Relaxed surfaces of LaB3O6 (R3)

Miller indices refer to the conventional cell with roughly a = 6.8 Å, c = 6.3 Å. A slab's termination, or an adsorbate's site, needn't be the most stable one. Unless it was free, the lattice is the bulk crystal's, which may come from another functional.

A (11-20) slab (9 B, 3 La and 18 O atoms), relaxed in r2SCAN with the first 12 atoms held:
30
Lattice="4.5233 0 0 -1.6217 5.5637 0 0 0 25.6568" pbc="T T F"
O 0.079 4.938 10.89
O 2.095 3.644 11.293
B 1.453 2.329 11.601
O 0.132 2.552 12.162
O 2.201 1.472 12.523
La 2.862 5.489 13.016
B 0.085 3.043 13.541
O 0.543 4.454 13.728
B 2.259 1.909 13.907
O 3.188 3.074 14.027
O 0.89 2.156 14.364
O 2.906 0.862 14.767
O 3.021 1.005 8.006
B 0.786 5.477 8.423
O -0.594 5.429 8.685
O 1.406 4.285 8.994
La 3.601 2.693 9.433
B 0.889 0.274 10.079
O 1.332 1.695 10.256
B 1.451 4.673 10.459
O 3.999 0.28 10.563
B 0.628 5.118 15.059
O -0.659 5.261 15.665
O 1.469 4.32 16.007
La -0.683 2.647 16.495
B 0.961 0.316 17.078
O 1.363 1.676 17.093
B 1.43 5.004 17.226
O 4.094 0.209 17.621
O 0.22 4.959 17.873

A (01-12) slab (12 B, 4 La and 24 O atoms), relaxed in r2SCAN with the first 17 atoms held:
40
Lattice="4.5233 0 0 0 6.9466 0 0 0 26.1572" pbc="T T F"
B 1.448 2.583 11.039
O 0.079 2.126 11.286
B 0.642 4.889 11.459
O 3.844 4.327 11.681
La 2.862 0 11.836
O 2.377 2.462 12.203
B 3.798 2.948 12.172
O 1.284 5.196 12.774
O 0.58 0.493 13.384
O 4.255 2.762 13.583
B 0.637 6.056 13.82
O 3.791 5.599 14.068
B 4.355 1.415 14.241
O 3.034 0.854 14.463
La 2.052 3.473 14.618
O 1.567 5.936 14.985
B 2.987 6.422 14.954
O 2.344 0.634 7.902
O 1.27 2.757 8.088
B 2.312 6.323 8.393
O 1.139 5.628 8.464
B 1.399 1.466 8.604
O 0.165 0.819 8.931
La 3.681 3.205 8.94
O 3.39 5.748 9.051
B 0.185 6.381 9.229
O 2.108 1.683 10.081
O 1.4 3.967 10.637
O 0.519 6.201 10.773
O 0.464 1.707 15.622
O 4.323 3.916 16.239
O 3.435 6.232 16.35
B 4.443 2.575 16.736
B 3.682 4.92 17.144
O 3.156 2.089 17.274
La 1.202 6.805 17.323
O 2.324 4.324 17.43
B 2.157 2.981 17.604
O 0.923 2.408 17.836
O 4.362 5.365 18.267

A (10-10) slab (18 B, 6 La and 36 O atoms), relaxed in r2SCAN with the first 23 atoms held:
60
Lattice="6.2749 0 0 0 6.9466 0 0 0 27.4992" pbc="T T F"
La 4.098 0 11.658
O 2.108 5.224 11.831
B 0.646 5.531 11.869
O 0.017 4.185 12.085
B 4.829 3.998 12.332
O 4.415 2.619 12.6
B 0.646 0.891 12.778
O 0.232 6.453 12.929
O 2.108 1.011 13.063
O 4.415 4.821 13.455
La 2.007 3.473 13.663
O 0.017 1.751 13.836
B 4.829 2.058 13.874
O 4.2 0.712 14.09
B 2.737 0.525 14.337
O 2.323 6.093 14.606
B 4.829 4.364 14.784
O 4.415 2.98 14.934
O 0.017 4.484 15.069
O 2.323 1.347 15.46
La 6.19 0 15.669
O 4.2 5.224 15.841
B 2.737 5.531 15.88
O 3.423 4.64 7.362
B 4.493 5.459 7.805
O 5.654 4.863 8.05
O 4.228 6.811 8.103
B 2.72 4.092 8.375
O 2.236 2.78 8.472
B 4.86 0.816 8.823
O 6.209 0.95 9.045
O 2.5 4.888 9.485
O 4.147 1.779 9.579
B 2.66 2.036 9.712
La 6.273 3.499 9.67
O 2.094 0.75 10.027
B 0.684 0.499 10.258
O 0.231 6.072 10.582
B 2.768 4.347 10.783
O 2.349 2.972 10.857
O 4.218 4.493 11.079
O 0.221 1.321 11.436
O 2.111 4.187 16.092
B 0.672 3.986 16.322
B 2.9 0.932 16.698
O 0.286 2.597 16.677
O 4.284 1.056 16.87
O 2.423 6.478 16.952
O 0.289 4.816 17.499
La 4.28 3.307 17.724
O 2.266 1.812 17.814
B 0.818 2.068 17.959
O 0.24 0.77 18.359
B 1.018 4.278 18.599
O 0.542 3.044 19.004
B 5.294 0.565 19.059
O 2.162 4.742 19.11
O 4.858 6.24 19.302
La 2.681 0.003 19.382
O 4.516 1.61 19.499

A (2-1-13) slab (18 B, 6 La and 36 O atoms), relaxed in r2SCAN with the first 25 atoms held:
60
Lattice="4.5233 0 0 -0.8109 10.7849 0 0 0 26.9268" pbc="T T F"
O -0.268 4.534 11.404
O 0.58 2.292 11.796
B 2.987 8.424 11.784
O 0.473 10.751 11.785
O 1.567 7.963 11.94
La 2.052 5.489 12.22
B -0.169 3.404 12.386
B 0.637 1.067 12.575
O 3.034 2.918 12.746
O 3.791 0.689 12.932
O 3.444 8.608 13.195
B 2.987 1.713 13.576
O 0.473 4.039 13.577
O -0.231 6.365 13.588
O 1.567 1.251 13.731
La 1.241 9.562 14.012
B 3.544 7.477 14.178
B -0.174 5.14 14.367
O 2.223 6.992 14.537
O 2.98 4.763 14.723
O 3.444 1.896 14.987
B 2.176 5.786 15.368
O -0.337 8.113 15.369
O 3.481 10.438 15.38
O 0.756 5.325 15.523
O 0.474 7.27 7.869
O 1.54 5.138 8.219
B 0.621 6.141 8.7
La 2.938 7.869 8.738
B 1.512 4.067 9.045
O 3.899 5.601 9.19
O 0.338 3.413 9.304
O 0.432 0.403 9.599
O 2.586 3.703 9.846
B 3.919 4.348 9.878
O 0.586 9.015 9.976
O 1.317 6.686 10.053
La 2.955 1.272 10.494
B -0.195 10.141 10.531
B 0.667 7.798 10.784
O 3.015 9.609 10.948
O 3.802 7.41 11.136
La 1.25 2.867 15.852
B 3.601 0.813 16.005
B 3.612 9.251 16.233
O 2.239 0.29 16.347
O 2.639 5.98 16.735
O 2.32 8.925 16.85
B 1.304 9.851 16.946
O 4.227 1.415 17.131
O 3.542 3.701 17.184
O 0.08 9.358 17.324
La 0.416 6.708 17.629
B 2.887 4.847 17.839
B 3.673 2.486 18.078
O 1.543 4.376 18.236
O 2.354 2.164 18.575
B 1.355 3.077 18.76
O 3.549 5.596 18.818
O 0.114 2.684 19.111
